Relaxed structures from a DFT study of interstitial H in amorphous In-Ga oxide (In:Ga = 3:1)

They can include metastable forms and reference structures, such as a clean host or a free molecule. Learned potentials proposed many of the starting structures, and made any amorphous part.

A periodic cell (Ga18HIn54O108, charge +1), relaxed in r2SCAN:
181
Lattice="13.2457 0 0 0 13.2457 0 0 0 13.2457" pbc="T T T"
O 5.615 11.839 0.018
O 10.028 4.997 0.073
In 3.633 8.289 0.078
Ga 7.211 8.478 0.334
O 1.901 11.33 0.334
In 13.083 11.378 0.282
O 6.514 1.228 0.378
O 3.525 0.231 0.519
In 12.062 4.993 0.571
In 12.873 1.719 0.681
O 11.478 10.058 0.728
O 3.476 6.187 0.912
O 6.498 3.817 1.017
In 8.121 5.203 1.039
O 3.687 3.301 1.084
O 11.879 13.139 1.083
In 9.729 0.398 1.2
O 9.064 2.435 1.386
O 1.005 5.113 1.464
In 12.231 8.21 1.68
In 9.367 10.153 1.745
In 5.31 13.134 1.676
O 8.539 12.087 1.8
O 1.209 1.222 1.928
Ga 7.25 2.322 1.969
O 12.193 3.337 1.97
O 1.027 8.492 1.962
O 7.427 9.1 2.029
In 2.143 12.553 2.014
In 4.828 4.939 2.063
O 3.906 8.816 2.063
O 11.827 6.216 2.291
O 6.622 6.089 2.427
In 2.055 6.785 2.543
O 0.299 11.495 2.564
In 2.895 2.304 2.689
O 10.32 8.407 2.713
O 9.368 4.944 2.907
O 6.679 0.859 3.041
O 5.621 11.539 3.006
Ga 0.197 4.36 3.133
Ga 4.44 10.167 3.124
O 3.607 0.433 3.229
In 10.371 3.01 3.196
In 11.925 12.643 3.221
O 10.382 0.873 3.302
Ga 10.311 6.525 3.364
O 10.581 11.049 3.454
O 3.635 5.968 3.648
O 2.878 11.127 3.613
O 7.236 3.271 3.682
O 4.411 3.441 3.682
In 1.096 9.885 3.73
In 7.547 12.163 3.69
In 6.986 8.393 3.899
O 1.607 3.265 3.972
O 0.85 5.845 4.065
O 12.593 8.697 4.122
In 7.533 5.259 4.157
Ga 10.933 9.447 4.227
O 8.659 7.138 4.289
O 12.324 3.518 4.413
O 7.828 10.242 4.569
In 5.721 2.183 4.717
O 5.084 9.269 4.684
O 12.59 0.339 4.95
O 1.985 8.384 4.997
O 11.095 6.271 5.136
In 3.94 7.446 5.109
In 3.453 12.675 5.106
In 3.034 4.388 5.17
O 6.04 6.782 5.17
O 9.854 2.922 5.289
In 0.457 2.114 5.402
O 5.363 0.219 5.48
In 0.001 7.067 5.458
O 8.553 12.788 5.567
O 0.723 10.781 5.761
In 10.452 0.87 5.878
O 10.239 9.188 5.87
O 1.975 0.657 6.084
In 11.496 4.282 6.084
In 9.491 7.226 6.24
O 8.125 5.336 6.259
O 4.351 3.153 6.367
O 2.849 6.065 6.355
In 8.777 10.666 6.36
H 12.892 9.38 6.465
O 6.831 2.397 6.571
O 3.471 11.19 6.645
In 0.095 12.517 6.657
In 6.938 0.181 6.803
O 1.599 3.394 6.753
In 5.249 10.006 6.802
O 12.124 2.133 6.891
Ga 6.733 6.462 6.873
In 2.013 9.505 6.858
O 11.2 12.357 6.912
In 8.666 3.362 7.034
O 13.099 8.594 7.021
O 12.966 5.59 7.093
O 3.941 8.398 7.124
O 7.617 8.021 7.316
O 6.861 11.167 7.316
In 2.997 1.989 7.626
O 9.412 1.478 7.736
Ga 5.797 3.601 7.711
O 5.508 5.489 7.787
O 10.438 4.265 7.858
Ga 0.973 4.54 8.059
In 3.701 6.504 8.19
O 10.239 7.299 8.185
O 9.563 10.259 8.293
O 4.101 0.418 8.434
O 1.002 12.539 8.538
Ga 10.727 11.682 8.559
O 7.486 3.844 8.733
In 11.625 8.764 8.708
In 3.118 11.914 8.702
O 6.828 0.216 8.817
In 11.228 2.348 8.798
O 4.772 2.817 8.989
In 11.511 5.698 9.006
O 4.747 10.448 9.018
O 12.216 10.672 9.014
O 2.383 5.17 9.092
O 2.123 9.772 9.056
In 8.548 8.347 9.248
O 12.86 4.042 9.298
O 1.956 2.349 9.536
O 12.745 7.274 9.639
In 6.504 11.472 9.576
O 10.211 12.996 9.694
In 8.501 1.018 9.823
Ga 5.184 1.124 9.885
O 4.388 7.522 9.891
Ga 3.73 9.226 10.022
Ga 8.416 4.601 10.131
O 9.622 2.742 10.218
O 7.745 6.55 10.164
In 0.979 0.623 10.313
O 12.27 1.381 10.306
In 3.505 3.845 10.347
O 7.55 9.818 10.339
In 0.632 10.882 10.267
O 10.132 5.324 10.511
O 10.216 8.524 10.737
O 2.31 12.197 10.706
O 5.114 12.677 10.823
O 6.786 1.533 10.989
In 5.922 6.675 11.138
In 0.243 3.453 11.195
O 7.834 12.344 11.229
Ga 11.175 13.085 11.289
O 4.321 2.107 11.428
O 5.113 4.814 11.371
In 0.157 7.45 11.574
Ga 8.662 10.734 11.555
O 10.45 11.172 11.65
O 12.883 12.368 11.598
O 13.08 9.572 11.696
O 3.536 9.738 11.756
O 7.958 4.087 11.897
O 2.214 4.014 12
In 9.811 6.752 11.966
Ga 11.204 9.498 12.103
O 0.028 5.426 12.156
Ga 6.457 13.166 12.195
O 0.989 1.626 12.256
In 9.835 3.037 12.314
In 6.108 3.105 12.265
In 3.654 11.786 12.331
O 10.045 0.853 12.411
O 2.043 7.231 12.351
O 11.938 3.1 12.609
O 5.661 8.025 12.706
In 2.901 2.049 12.904
O 11.592 7.635 12.873
O 8.606 9.65 13.037
Ga 2.01 5.485 13.096
O 8.105 6.923 13.125

A periodic cell (Ga18HIn54O108, charge +1), relaxed in HSE06:
181
Lattice="13.2457 0 0 0 13.2457 0 0 0 13.2457" pbc="T T T"
O 5.576 11.844 0.012
O 10.04 4.962 0.057
In 3.66 8.277 0.08
Ga 7.23 8.445 0.344
O 1.871 11.363 0.337
In 13.065 11.416 0.3
O 6.504 1.212 0.362
O 3.516 0.236 0.519
In 12.059 4.976 0.591
In 12.883 1.726 0.675
O 11.506 10.056 0.708
O 3.476 6.185 0.931
O 6.503 3.796 0.991
In 8.13 5.172 1.027
O 3.663 3.301 1.101
O 11.898 13.157 1.103
In 9.746 0.403 1.211
O 9.057 2.418 1.413
O 1.011 5.103 1.487
In 12.227 8.216 1.666
In 9.362 10.149 1.746
In 5.299 13.136 1.662
O 8.568 12.091 1.817
O 1.221 1.238 1.903
Ga 7.243 2.316 1.965
O 12.196 3.334 1.977
O 1.006 8.476 2.007
O 3.91 8.856 2.034
O 7.44 9.068 2.04
In 2.132 12.562 2.018
In 4.823 4.928 2.067
O 11.808 6.237 2.264
O 6.623 6.035 2.408
In 2.038 6.77 2.554
O 0.305 11.511 2.593
In 2.889 2.303 2.7
O 10.336 8.422 2.711
O 9.378 4.939 2.899
O 6.657 0.86 3.029
O 5.619 11.551 2.993
Ga 0.21 4.344 3.149
Ga 4.435 10.182 3.123
O 3.576 0.431 3.23
In 10.374 3.001 3.201
In 11.93 12.651 3.24
O 10.403 0.876 3.297
Ga 10.311 6.53 3.36
O 10.606 11.048 3.431
O 2.873 11.133 3.623
O 7.216 3.276 3.676
O 4.402 3.438 3.688
O 3.627 5.976 3.65
In 1.09 9.887 3.748
In 7.54 12.176 3.675
In 7 8.416 3.922
O 1.614 3.26 3.993
In 7.548 5.261 4.135
O 0.827 5.849 4.069
O 12.593 8.711 4.167
Ga 10.936 9.457 4.227
O 8.664 7.139 4.283
O 12.33 3.51 4.421
O 7.818 10.264 4.552
In 5.724 2.2 4.724
O 5.076 9.279 4.68
O 12.596 0.346 4.968
O 1.99 8.395 5.01
O 11.092 6.269 5.136
In 3.94 7.455 5.101
In 3.434 12.689 5.106
In 3.049 4.385 5.176
O 6.051 6.814 5.158
O 9.865 2.909 5.29
In 0.46 2.117 5.427
O 5.33 0.252 5.485
In 13.232 7.067 5.46
O 8.525 12.789 5.569
O 10.199 9.203 5.846
O 0.714 10.777 5.784
In 10.463 0.881 5.904
O 1.972 0.662 6.097
In 11.502 4.28 6.081
O 8.124 5.318 6.224
In 9.505 7.24 6.236
O 2.891 6.06 6.343
O 4.357 3.156 6.372
In 8.733 10.667 6.351
H 12.898 9.359 6.488
O 6.835 2.395 6.578
O 3.447 11.211 6.651
In 0.096 12.512 6.663
In 6.906 0.17 6.79
O 1.61 3.391 6.765
Ga 6.751 6.45 6.847
In 5.199 10.026 6.794
O 12.128 2.157 6.899
In 2.008 9.509 6.862
O 11.216 12.391 6.935
In 8.671 3.362 7.028
O 13.113 8.576 7.037
O 12.97 5.573 7.093
O 3.928 8.408 7.122
O 7.665 7.977 7.319
O 6.815 11.155 7.292
In 3.009 1.996 7.627
O 9.429 1.496 7.738
Ga 5.805 3.604 7.715
O 10.446 4.265 7.846
O 5.519 5.495 7.769
Ga 0.975 4.531 8.07
In 3.714 6.5 8.175
O 10.276 7.316 8.175
O 9.508 10.291 8.265
O 4.087 0.423 8.446
Ga 10.703 11.669 8.548
O 0.992 12.535 8.547
O 7.502 3.871 8.719
In 3.106 11.925 8.711
O 6.843 0.189 8.799
In 11.233 2.348 8.799
In 11.679 8.727 8.755
O 4.781 2.816 8.99
In 11.502 5.681 9
O 4.73 10.465 9.025
O 12.186 10.653 9.011
O 2.407 5.161 9.075
O 2.114 9.791 9.055
In 8.569 8.348 9.243
O 12.868 4.041 9.324
O 1.968 2.346 9.531
In 6.5 11.465 9.575
O 12.754 7.218 9.663
O 10.172 12.963 9.702
In 8.497 1.018 9.797
Ga 5.177 1.121 9.888
O 4.365 7.534 9.876
Ga 3.714 9.241 10.022
Ga 8.389 4.643 10.132
O 9.639 2.716 10.211
O 7.722 6.567 10.166
In 0.978 0.64 10.31
O 12.258 1.33 10.275
In 3.513 3.841 10.345
O 7.561 9.818 10.319
In 0.609 10.908 10.252
O 10.11 5.343 10.495
O 10.221 8.509 10.734
O 2.294 12.204 10.708
O 5.106 12.678 10.817
O 6.785 1.525 10.962
In 5.891 6.681 11.103
In 0.267 3.486 11.217
O 7.809 12.325 11.238
O 5.133 4.807 11.337
Ga 11.167 13.087 11.272
O 4.327 2.119 11.436
In 0.173 7.442 11.587
O 13.074 9.544 11.621
Ga 8.651 10.726 11.559
O 12.865 12.356 11.608
O 10.437 11.157 11.652
O 3.557 9.732 11.766
O 7.972 4.069 11.88
O 2.229 4.034 11.998
In 9.842 6.745 11.978
Ga 11.223 9.504 12.083
O 1.001 1.652 12.242
In 6.127 3.097 12.241
O 0.038 5.43 12.201
Ga 6.439 13.154 12.188
In 9.858 3.029 12.28
In 3.631 11.783 12.335
O 10.074 0.857 12.432
O 2.044 7.235 12.384
O 11.957 3.096 12.603
O 5.684 7.976 12.711
In 2.911 2.052 12.909
O 11.605 7.644 12.862
Ga 2.014 5.485 13.119
O 8.585 9.657 13.05
O 8.174 6.916 13.168

A periodic cell (Ga18HIn54O108, charge +1), relaxed in r2SCAN:
181
Lattice="13.2457 0 0 0 13.2457 0 0 0 13.2457" pbc="T T T"
O 10.039 4.971 0.069
In 3.616 8.295 0.082
In 13.126 11.306 0.234
O 1.945 11.369 0.3
Ga 7.192 8.472 0.381
O 3.655 0.255 0.513
O 7.061 0.844 0.452
In 12.077 4.983 0.614
In 12.807 1.708 0.682
O 11.457 10.076 0.736
In 9.295 0.384 0.777
O 3.443 6.194 0.92
O 11.575 0.041 1.041
O 6.57 3.634 0.996
In 8.13 5.141 1.047
O 3.751 3.295 1.092
O 0.989 5.099 1.478
O 9.14 2.312 1.649
In 5.416 13.079 1.628
O 1.308 1.305 1.725
In 12.211 8.233 1.7
In 9.331 10.136 1.838
O 1.017 8.528 1.892
In 2.175 12.606 1.949
O 12.191 3.324 2.046
O 8.642 12.106 1.97
Ga 7.326 2.32 2.135
In 4.794 4.934 2.069
O 3.911 8.806 2.065
O 7.393 9.067 2.09
O 11.786 6.245 2.273
O 6.605 5.958 2.396
O 0.241 11.591 2.43
In 2.037 6.829 2.548
In 2.934 2.32 2.703
O 10.321 8.432 2.78
O 9.36 4.947 2.921
O 5.627 11.53 3.005
O 6.572 0.89 3.089
Ga 4.418 10.172 3.118
In 11.721 12.636 3.062
Ga 0.219 4.314 3.167
O 3.526 0.437 3.264
In 10.395 2.952 3.29
Ga 10.271 6.556 3.344
O 10.569 11.005 3.541
O 2.861 11.156 3.539
O 4.409 3.473 3.718
O 3.613 5.982 3.65
In 1.067 9.969 3.651
O 10.528 0.891 3.846
O 7.241 3.268 3.797
In 7.499 12.191 3.751
O 1.623 3.246 3.983
O 0.824 5.844 4.044
In 6.969 8.448 3.979
O 12.643 8.727 4.088
In 7.537 5.27 4.182
O 8.617 7.157 4.293
Ga 10.992 9.435 4.328
H 0.644 12.865 4.389
O 12.382 3.486 4.54
O 13.122 0.184 4.553
O 7.872 10.261 4.592
O 5.078 9.312 4.692
In 5.677 2.209 4.784
O 2.044 8.467 4.834
O 11.076 6.411 5.107
In 3.926 7.481 5.089
In 3.368 12.679 5.127
In 3.012 4.421 5.181
O 6.02 6.798 5.176
O 9.865 3.11 5.354
O 5.269 0.257 5.512
In 0.493 2.114 5.469
In 0.176 7.138 5.464
O 0.838 11.066 5.635
O 8.384 12.831 5.609
In 10.25 0.799 5.906
In 11.413 4.524 5.981
O 10.293 9.207 5.985
O 2.02 0.721 6.174
O 8.123 5.38 6.302
O 2.734 6.119 6.323
In 9.436 7.28 6.25
O 4.324 3.212 6.407
In 8.79 10.746 6.369
O 6.803 2.419 6.631
O 3.464 11.212 6.655
In 13.163 12.578 6.747
O 1.568 3.419 6.79
In 1.936 9.608 6.754
In 5.21 10.008 6.832
O 11.015 12.139 6.771
In 6.783 0.193 6.881
O 12.253 1.412 6.888
Ga 6.704 6.484 6.895
O 0.248 8.437 7.041
In 8.667 3.384 7.09
O 12.924 5.619 7.094
O 3.884 8.422 7.087
O 7.607 8.036 7.327
O 6.797 11.2 7.312
O 9.408 1.476 7.702
In 3.011 2.008 7.661
Ga 5.769 3.649 7.734
O 10.563 4.152 7.831
O 5.438 5.536 7.779
Ga 0.948 4.604 8.055
In 3.619 6.558 8.157
O 10.281 7.32 8.187
In 11.922 8.636 8.302
O 9.33 10.342 8.356
O 4.134 0.418 8.46
Ga 10.68 11.568 8.533
O 0.928 12.496 8.584
In 11.264 2.21 8.704
O 7.454 3.958 8.716
In 3.097 11.928 8.698
O 6.87 0.23 8.89
O 4.801 2.821 9.032
In 11.482 5.646 9.042
O 4.727 10.458 9.023
O 12.151 10.545 8.973
O 2.376 5.182 9.093
O 2.105 9.829 9.055
In 8.609 8.402 9.241
O 12.875 4.022 9.294
O 1.992 2.342 9.566
In 6.525 11.43 9.553
O 10.331 13.005 9.579
O 12.642 7.256 9.704
Ga 5.207 1.116 9.927
O 4.325 7.552 9.867
In 8.558 0.942 9.954
Ga 3.677 9.257 10.013
O 9.633 2.728 10.056
Ga 8.294 4.77 10.111
O 7.696 6.617 10.142
In 0.592 10.883 10.212
In 0.998 0.623 10.332
O 12.296 1.404 10.309
In 3.508 3.859 10.361
O 7.448 9.734 10.379
O 10.073 5.32 10.543
O 2.315 12.209 10.707
O 5.145 12.657 10.831
O 9.998 8.598 10.939
O 6.796 1.506 11.077
In 5.862 6.766 11.098
In 0.271 3.451 11.188
O 7.892 12.265 11.177
Ga 11.191 13.065 11.234
O 5.134 4.859 11.335
O 4.341 2.127 11.484
Ga 8.671 10.592 11.525
In 0.146 7.465 11.591
O 10.434 11.196 11.642
O 12.882 12.367 11.61
O 13.086 9.613 11.724
O 7.964 4.122 11.848
O 3.534 9.731 11.76
In 9.941 3.199 12.045
O 2.227 4.019 12.021
In 9.809 6.777 12.031
O 9.924 0.932 12.129
Ga 11.203 9.518 12.109
O 0.973 1.633 12.243
In 6.125 3.16 12.212
O 0.028 5.426 12.173
Ga 6.521 13.058 12.174
O 2.039 7.236 12.335
In 3.683 11.78 12.303
O 11.953 3.121 12.616
O 5.651 8.008 12.742
In 2.869 2.05 12.944
O 11.61 7.649 12.88
Ga 1.978 5.498 13.101
O 8.515 9.732 13.136
O 8.127 6.923 13.22
O 5.63 11.752 13.237

A periodic cell (Ga18HIn54O108, charge +1), relaxed in HSE06:
181
Lattice="13.2457 0 0 0 13.2457 0 0 0 13.2457" pbc="T T T"
O 10.041 4.936 0.04
In 3.64 8.286 0.086
In 13.17 11.261 0.23
O 1.97 11.396 0.317
O 7.089 0.797 0.407
Ga 7.209 8.444 0.373
O 3.694 0.258 0.564
In 12.062 4.967 0.629
In 12.809 1.716 0.667
O 11.488 10.073 0.715
In 9.294 0.399 0.786
O 3.435 6.202 0.944
O 6.614 3.6 0.967
In 8.137 5.122 1.04
O 11.545 0.116 1.094
O 3.743 3.306 1.122
O 0.989 5.106 1.507
O 1.343 1.343 1.645
In 5.492 13.05 1.563
O 9.129 2.279 1.725
In 12.196 8.241 1.691
In 9.312 10.144 1.824
O 0.988 8.527 1.929
O 3.917 8.84 2.041
O 8.62 12.108 1.964
In 2.183 12.628 1.965
O 12.192 3.329 2.054
In 4.766 4.945 2.094
O 7.398 9.039 2.081
Ga 7.323 2.342 2.182
O 11.755 6.265 2.244
O 6.594 5.906 2.388
O 0.25 11.61 2.419
In 2.009 6.829 2.559
In 2.919 2.337 2.72
O 10.317 8.449 2.764
O 9.352 4.955 2.898
O 5.618 11.547 2.981
O 6.545 0.894 3.068
Ga 4.406 10.19 3.117
In 11.734 12.653 3.066
Ga 0.221 4.325 3.182
In 10.413 2.934 3.308
Ga 10.256 6.569 3.333
O 3.372 0.467 3.362
O 10.574 11.021 3.485
O 2.855 11.159 3.55
O 4.392 3.479 3.742
O 3.587 5.997 3.657
In 1.062 9.985 3.664
In 7.488 12.193 3.743
O 7.2 3.279 3.825
O 10.554 0.89 3.901
O 1.623 3.27 4.002
O 0.781 5.877 4.048
In 6.96 8.45 3.973
O 12.626 8.773 4.113
In 7.555 5.272 4.17
O 8.611 7.16 4.285
Ga 10.966 9.464 4.305
H 0.67 12.905 4.367
O 13.149 0.216 4.532
O 12.389 3.495 4.549
O 7.829 10.266 4.569
O 5.061 9.318 4.687
In 5.652 2.215 4.806
O 2.028 8.479 4.851
O 11.072 6.419 5.099
In 3.911 7.492 5.089
In 3.025 4.418 5.201
O 6.018 6.828 5.169
In 3.327 12.687 5.168
O 9.864 3.172 5.332
O 5.244 0.269 5.522
In 0.494 2.134 5.483
In 0.129 7.171 5.452
O 0.857 11.086 5.647
O 8.371 12.793 5.615
In 10.273 0.744 5.928
O 10.218 9.225 5.928
In 11.415 4.538 5.975
O 1.979 0.717 6.234
In 9.448 7.29 6.241
O 8.129 5.381 6.277
O 2.785 6.109 6.323
O 4.322 3.2 6.428
In 8.7 10.695 6.37
O 6.806 2.413 6.636
O 3.436 11.226 6.683
O 1.573 3.426 6.802
In 1.916 9.612 6.761
In 5.154 10.017 6.825
O 11.101 12.155 6.784
In 13.218 12.616 6.753
In 6.776 0.188 6.864
O 12.27 1.427 6.888
Ga 6.719 6.48 6.87
O 0.239 8.436 7.048
In 8.681 3.378 7.067
O 12.923 5.616 7.103
O 3.861 8.428 7.09
O 7.647 8.009 7.329
O 6.749 11.176 7.298
O 9.426 1.475 7.667
In 3.005 2.017 7.678
Ga 5.783 3.645 7.745
O 10.588 4.128 7.822
O 5.458 5.536 7.764
Ga 0.952 4.609 8.068
In 3.642 6.547 8.151
O 10.321 7.33 8.171
O 9.318 10.348 8.321
In 11.979 8.595 8.378
O 4.11 0.428 8.477
Ga 10.69 11.544 8.503
O 0.927 12.487 8.613
In 11.273 2.186 8.691
O 7.483 3.976 8.687
In 3.093 11.934 8.729
O 6.881 0.199 8.862
O 4.816 2.825 9.049
In 11.477 5.62 9.033
O 4.71 10.463 9.033
O 12.133 10.511 9.01
O 2.403 5.172 9.084
O 2.092 9.839 9.071
In 8.632 8.4 9.234
O 12.895 4.027 9.325
In 6.517 11.417 9.537
O 2.007 2.343 9.572
O 10.308 12.961 9.572
O 12.66 7.195 9.739
In 8.558 0.912 9.931
Ga 5.199 1.116 9.927
O 4.312 7.556 9.858
O 9.658 2.669 10.031
Ga 3.661 9.26 10.018
Ga 8.267 4.806 10.098
O 7.672 6.633 10.136
In 0.58 10.904 10.217
In 1.004 0.637 10.339
O 12.29 1.341 10.277
O 7.469 9.738 10.348
In 3.515 3.851 10.376
O 10.055 5.323 10.518
O 2.309 12.217 10.728
O 5.141 12.657 10.812
O 10.011 8.567 10.931
O 6.794 1.497 11.042
In 5.839 6.763 11.075
O 7.887 12.251 11.142
In 0.302 3.486 11.211
Ga 11.19 13.059 11.217
O 5.155 4.85 11.314
O 4.347 2.131 11.512
Ga 8.667 10.59 11.516
In 0.155 7.457 11.617
O 10.426 11.175 11.636
O 12.872 12.353 11.646
O 13.096 9.601 11.707
O 7.978 4.096 11.805
O 3.55 9.721 11.77
In 9.961 3.19 11.989
O 2.246 4.038 12.035
In 9.83 6.761 12.031
O 9.938 0.924 12.14
Ga 11.21 9.516 12.093
Ga 6.53 13.046 12.132
O 0.99 1.664 12.221
In 6.149 3.152 12.19
O 0.04 5.428 12.224
In 3.686 11.772 12.307
O 2.037 7.242 12.368
O 11.963 3.119 12.598
O 5.668 7.97 12.737
O 11.613 7.652 12.87
In 2.878 2.045 12.976
Ga 1.977 5.502 13.129
O 8.508 9.727 13.128
O 8.169 6.907 13.236
O 5.631 11.735 13.185

A periodic cell (Ga18HIn54O108, charge +1), relaxed in r2SCAN:
181
Lattice="13.2457 0 0 0 13.2457 0 0 0 13.2457" pbc="T T T"
In 3.607 8.283 0.036
O 5.604 11.8 0.017
O 10.024 4.947 0.143
O 1.803 11.388 0.182
In 12.98 11.396 0.215
O 3.532 0.201 0.449
O 6.534 1.185 0.368
Ga 7.173 8.447 0.432
In 12.092 5.001 0.578
O 11.358 10.071 0.63
In 12.881 1.73 0.658
O 3.443 6.188 0.897
O 6.488 3.773 1.011
O 3.688 3.266 1.074
In 8.093 5.17 1.104
O 11.893 13.152 1.113
In 9.774 0.412 1.262
O 9.061 2.416 1.455
O 0.993 5.093 1.464
In 12.232 8.214 1.677
In 5.311 13.118 1.656
In 9.367 10.158 1.813
O 1.233 1.221 1.857
O 1.042 8.484 1.862
O 8.578 12.107 1.856
In 2.132 12.531 1.907
Ga 7.237 2.308 1.991
O 12.19 3.324 1.965
In 4.799 4.919 2.043
O 3.962 8.805 1.998
O 7.41 9.116 2.115
O 11.826 6.217 2.296
O 6.585 6.042 2.424
O 0.303 11.485 2.489
In 2.049 6.8 2.559
In 2.885 2.287 2.688
O 10.339 8.426 2.754
O 9.355 4.962 2.942
O 6.633 0.873 3.043
O 3.599 0.401 3.149
Ga 0.2 4.306 3.143
Ga 4.5 10.132 3.066
O 5.629 11.563 3.069
In 10.371 3.029 3.215
In 12.002 12.649 3.287
O 10.465 0.882 3.372
Ga 10.324 6.532 3.376
O 10.68 11.031 3.484
O 2.916 11.1 3.471
O 3.645 5.954 3.623
O 7.214 3.297 3.689
O 4.367 3.427 3.685
In 1.119 9.89 3.652
In 7.553 12.192 3.723
O 1.57 3.175 4
In 7.081 8.513 4.04
O 12.656 8.655 4.041
O 0.884 5.781 4.072
In 7.499 5.293 4.173
O 8.67 7.162 4.309
Ga 11.024 9.433 4.279
O 12.304 3.489 4.422
In 5.712 2.224 4.729
O 5.155 9.306 4.67
O 8.029 10.309 4.666
O 2.112 8.396 4.785
In 3.563 12.567 4.963
O 12.646 0.221 5.102
In 2.972 4.408 5.138
O 11.099 6.289 5.136
In 3.999 7.449 5.063
O 6.065 6.811 5.189
O 9.82 2.953 5.288
O 5.324 0.28 5.501
In 0.394 2.054 5.468
In 0.07 7.049 5.45
O 8.452 12.96 5.499
O 0.838 10.886 5.649
In 10.37 0.873 5.851
O 2.207 0.731 6.026
O 10.434 9.175 5.989
In 11.47 4.31 6.077
In 9.477 7.23 6.249
O 8.096 5.345 6.269
O 2.823 6.101 6.308
O 4.358 3.27 6.373
In 9.063 10.876 6.433
O 6.799 2.429 6.589
O 3.539 11.174 6.558
H 1.764 0.179 6.726
In 1.997 9.471 6.719
O 10.774 12.181 6.724
In 6.903 0.205 6.809
O 1.572 3.356 6.763
In 5.327 10.004 6.81
In 12.834 12.041 6.795
O 12.038 2.144 6.877
Ga 6.723 6.479 6.908
In 8.644 3.383 7.025
O 0.22 8.393 6.999
O 12.945 5.545 7.077
O 3.96 8.416 7.074
O 7.632 8.013 7.335
O 6.96 11.185 7.324
O 9.361 1.5 7.738
In 3.094 2.115 7.659
Ga 5.805 3.652 7.728
O 5.497 5.53 7.838
O 10.403 4.315 7.861
Ga 0.948 4.535 8.055
In 3.658 6.538 8.146
In 11.808 8.772 8.136
O 10.28 7.313 8.157
O 1.045 12.775 8.174
O 9.614 10.107 8.415
O 4.022 0.445 8.492
In 3.071 11.893 8.565
O 6.774 0.223 8.823
In 11.184 2.432 8.758
O 7.484 3.83 8.754
O 12.296 10.731 8.824
O 4.784 2.837 8.998
In 11.486 5.757 9.042
O 2.114 9.839 9.003
O 4.736 10.472 8.965
O 2.383 5.172 9.063
O 12.833 4.097 9.308
In 8.601 8.305 9.275
Ga 10.577 11.293 9.411
O 1.956 2.432 9.525
O 12.613 7.422 9.629
In 6.493 11.457 9.552
O 10.294 13.063 9.697
In 8.486 1.015 9.772
Ga 5.17 1.115 9.901
O 4.342 7.547 9.866
Ga 3.706 9.259 9.967
Ga 8.347 4.664 10.137
O 7.688 6.522 10.142
In 1.036 0.649 10.155
O 12.361 1.509 10.231
O 9.671 2.653 10.245
O 7.432 9.736 10.32
In 0.616 10.804 10.291
In 3.522 3.894 10.364
O 10.101 5.265 10.533
O 2.226 12.19 10.567
O 5.099 12.661 10.833
O 9.993 8.354 10.93
O 6.794 1.5 10.993
In 5.877 6.719 11.116
Ga 11.306 0.254 11.208
In 0.266 3.456 11.168
O 7.835 12.274 11.217
O 10.347 10.898 11.26
O 4.318 2.117 11.421
O 5.13 4.828 11.379
In 0.146 7.444 11.521
O 12.751 12.361 11.493
Ga 8.516 10.591 11.575
O 13.015 9.569 11.71
O 3.499 9.754 11.709
O 7.955 4.077 11.891
O 2.215 4.01 12.008
O 0.036 5.429 12.137
In 9.777 6.64 12.059
Ga 11.13 9.348 12.074
O 0.983 1.58 12.185
Ga 6.468 13.125 12.194
In 6.113 3.08 12.263
In 9.836 3.074 12.304
O 2.043 7.224 12.283
In 3.631 11.796 12.261
O 10.111 0.909 12.465
O 11.958 3.109 12.588
O 5.655 8.031 12.717
In 2.876 2.034 12.887
O 11.626 7.57 12.905
Ga 1.984 5.496 13.087
O 8.522 9.681 13.13
O 8.094 6.907 13.235
